Relaxed structures: R3m InSe(0001) on F-43m BeS(110)

5 cells of InSe(0001) on 4 of BeS(110), with [10-10] along [1-10]; the film is strained by −1.2% and −3.2% in the plane and +1.7% along its normal. The learned potential PET-MAD placed the film on the substrate, for up to three pairs of terminations. DFT then relaxed up to 6 Å on each side of the interface, with the rest of the substrate held and the rest of the film rigid, and the same atoms of each slab alone.

The interface (44 Be, 30 In, 44 S and 30 Se atoms), relaxed in r2SCAN+rVV10:
148
Lattice="-6.8798 0 0 -3.4399 -9.7294 0 0 0 56" pbc="T T F"
S -8.602 -6.14 6.501
S -5.162 -6.14 6.501
S -5.162 -1.275 6.501
S -1.722 -1.275 6.501
Be -6.882 -5.204 6.992
Be -3.442 -5.204 6.992
Be -6.882 -0.339 6.992
Be -3.442 -0.339 6.992
S -6.878 -8.509 8.309
S -3.438 -8.509 8.309
Be -8.597 -7.295 8.251
Be -5.158 -7.295 8.251
S -6.878 -3.645 8.309
S -3.438 -3.645 8.309
Be -5.158 -2.43 8.251
Be -1.718 -2.43 8.251
S -8.599 -6.088 10.007
S -5.159 -6.088 10.007
Be -6.879 -4.868 10.037
Be -3.439 -4.868 10.037
S -5.159 -1.223 10.007
S -1.72 -1.223 10.007
Be -6.879 -0.004 10.037
Be -3.439 -0.004 10.037
S -6.88 -8.513 11.731
S -3.44 -8.513 11.731
Be -8.6 -7.297 11.731
Be -5.16 -7.297 11.731
S -6.88 -3.649 11.731
S -3.44 -3.649 11.731
Be -5.16 -2.432 11.731
Be -1.72 -2.432 11.731
S -8.6 -6.081 13.451
S -5.16 -6.081 13.451
Be -6.88 -4.865 13.451
Be -3.44 -4.865 13.451
S -5.16 -1.216 13.451
S -1.72 -1.216 13.451
Be -3.44 0 13.451
Be 0 0 13.451
S -6.88 -8.513 15.17
S -3.44 -8.513 15.17
Be -8.6 -7.297 15.17
Be -5.16 -7.297 15.17
S -6.88 -3.649 15.17
S -3.44 -3.649 15.17
Be -5.16 -2.432 15.17
Be -1.72 -2.432 15.17
S -8.6 -6.081 16.89
S -5.16 -6.081 16.89
Be -6.88 -4.865 16.89
Be -3.44 -4.865 16.89
S -5.16 -1.216 16.89
S -1.72 -1.216 16.89
Be -3.44 0 16.89
Be 0 0 16.89
S -6.88 -8.513 18.61
S -3.44 -8.513 18.61
Be -8.6 -7.297 18.61
Be -5.16 -7.297 18.61
S -6.88 -3.649 18.61
S -3.44 -3.649 18.61
Be -5.16 -2.432 18.61
Be -1.72 -2.432 18.61
S -8.598 -6.091 20.331
S -5.159 -6.091 20.332
Be -6.879 -4.87 20.312
Be -3.439 -4.87 20.313
S -5.159 -1.226 20.331
S -1.718 -1.226 20.331
Be -6.878 -0.004 20.315
Be -3.439 -0.006 20.311
S -6.877 -8.512 22.042
S -3.437 -8.508 22.046
S -6.878 -3.646 22.044
S -3.437 -3.646 22.045
Be -8.595 -7.294 22.098
Be -5.159 -7.293 22.099
Be -5.159 -2.43 22.098
Be -1.716 -2.429 22.097
Be -6.877 -5.174 23.397
Be -3.436 -5.177 23.396
Be -6.876 -0.303 23.405
Be -3.437 -0.319 23.386
S -8.595 -6.135 23.838
S -5.158 -6.133 23.839
S -5.159 -1.27 23.837
S -1.714 -1.27 23.837
Se -3.427 -9.27 26.914
Se -6.859 -7.352 26.937
Se -6.865 -3.453 26.897
Se -3.421 -5.369 26.973
Se -3.417 -1.498 26.991
In -9.129 -7.341 28.248
In -5.712 -5.387 28.249
In -5.715 -1.501 28.237
In -5.684 -9.272 28.277
In -2.231 -3.44 28.277
In -5.695 -9.279 31.049
In -9.141 -7.337 31.034
In -5.703 -5.388 31.034
In -2.254 -3.444 31.047
In -5.707 -1.499 31.029
Se -3.425 -9.281 32.353
Se -6.865 -7.335 32.353
Se -3.425 -5.389 32.353
Se -6.865 -3.444 32.353
Se -3.425 -1.498 32.353
Se -8.013 -9.279 35.506
Se -4.574 -7.334 35.506
Se -8.013 -5.388 35.506
Se -4.573 -3.442 35.506
Se -1.134 -1.496 35.506
In -3.412 -9.279 36.824
In -6.852 -7.333 36.824
In -3.412 -5.388 36.824
In -6.852 -3.442 36.824
In -3.412 -1.496 36.824
In -3.41 -9.282 39.607
In -6.85 -7.336 39.607
In -3.41 -5.39 39.607
In -6.85 -3.445 39.607
In -3.41 -1.499 39.607
Se -8.012 -9.281 40.925
Se -4.572 -7.335 40.925
Se -8.012 -5.389 40.925
Se -4.572 -3.444 40.925
Se -1.132 -1.498 40.925
Se -5.72 -9.279 44.078
Se -9.16 -7.334 44.078
Se -5.72 -5.388 44.078
Se -2.28 -3.442 44.078
Se -5.72 -1.496 44.078
In -7.998 -9.279 45.397
In -4.558 -7.333 45.397
In -7.998 -5.388 45.397
In -4.558 -3.442 45.397
In -1.119 -1.496 45.397
In -8.001 -9.283 48.183
In -4.561 -7.338 48.183
In -8.001 -5.392 48.183
In -4.561 -3.446 48.183
In -1.121 -1.5 48.183
Se -5.727 -9.284 49.501
Se -9.166 -7.339 49.501
Se -5.727 -5.393 49.501
Se -2.287 -3.447 49.501
Se -5.727 -1.501 49.501

The strained slab of R3m InSe(0001) alone (30 In and 30 Se atoms), relaxed in r2SCAN+rVV10:
60
Lattice="-6.8798 0 0 -3.4399 -9.7294 0 0 0 35.84" pbc="T T F"
Se -3.424 -9.282 6.638
Se -6.861 -7.339 6.639
Se -3.424 -5.393 6.638
Se -6.863 -3.445 6.639
Se -3.425 -1.503 6.638
In -5.699 -9.286 7.956
In -9.137 -7.338 7.957
In -5.699 -5.392 7.957
In -2.26 -3.448 7.957
In -5.7 -1.499 7.957
In -5.698 -9.281 10.739
In -9.137 -7.334 10.739
In -5.697 -5.389 10.739
In -2.258 -3.443 10.74
In -5.698 -1.498 10.74
Se -3.423 -9.28 12.055
Se -6.863 -7.334 12.055
Se -3.423 -5.388 12.055
Se -6.863 -3.443 12.055
Se -3.423 -1.497 12.055
Se -8.011 -9.278 15.208
Se -4.571 -7.332 15.208
Se -8.011 -5.386 15.208
Se -4.571 -3.441 15.208
Se -1.131 -1.495 15.208
In -3.41 -9.278 16.526
In -6.849 -7.332 16.526
In -3.41 -5.386 16.526
In -6.849 -3.441 16.526
In -3.41 -1.495 16.526
In -3.408 -9.281 19.309
In -6.848 -7.335 19.309
In -3.408 -5.389 19.309
In -6.848 -3.443 19.309
In -3.408 -1.498 19.309
Se -8.01 -9.28 20.627
Se -4.57 -7.334 20.627
Se -8.01 -5.388 20.627
Se -4.57 -3.443 20.627
Se -1.13 -1.497 20.627
Se -5.718 -9.278 23.78
Se -9.158 -7.332 23.78
Se -5.718 -5.386 23.78
Se -2.278 -3.441 23.78
Se -5.718 -1.495 23.78
In -7.996 -9.278 25.098
In -4.556 -7.332 25.098
In -7.996 -5.386 25.098
In -4.556 -3.441 25.098
In -1.116 -1.495 25.098
In -7.999 -9.282 27.885
In -4.559 -7.336 27.885
In -7.999 -5.391 27.885
In -4.559 -3.445 27.885
In -1.119 -1.499 27.885
Se -5.725 -9.283 29.203
Se -9.164 -7.338 29.203
Se -5.724 -5.392 29.203
Se -2.285 -3.446 29.203
Se -5.724 -1.5 29.203
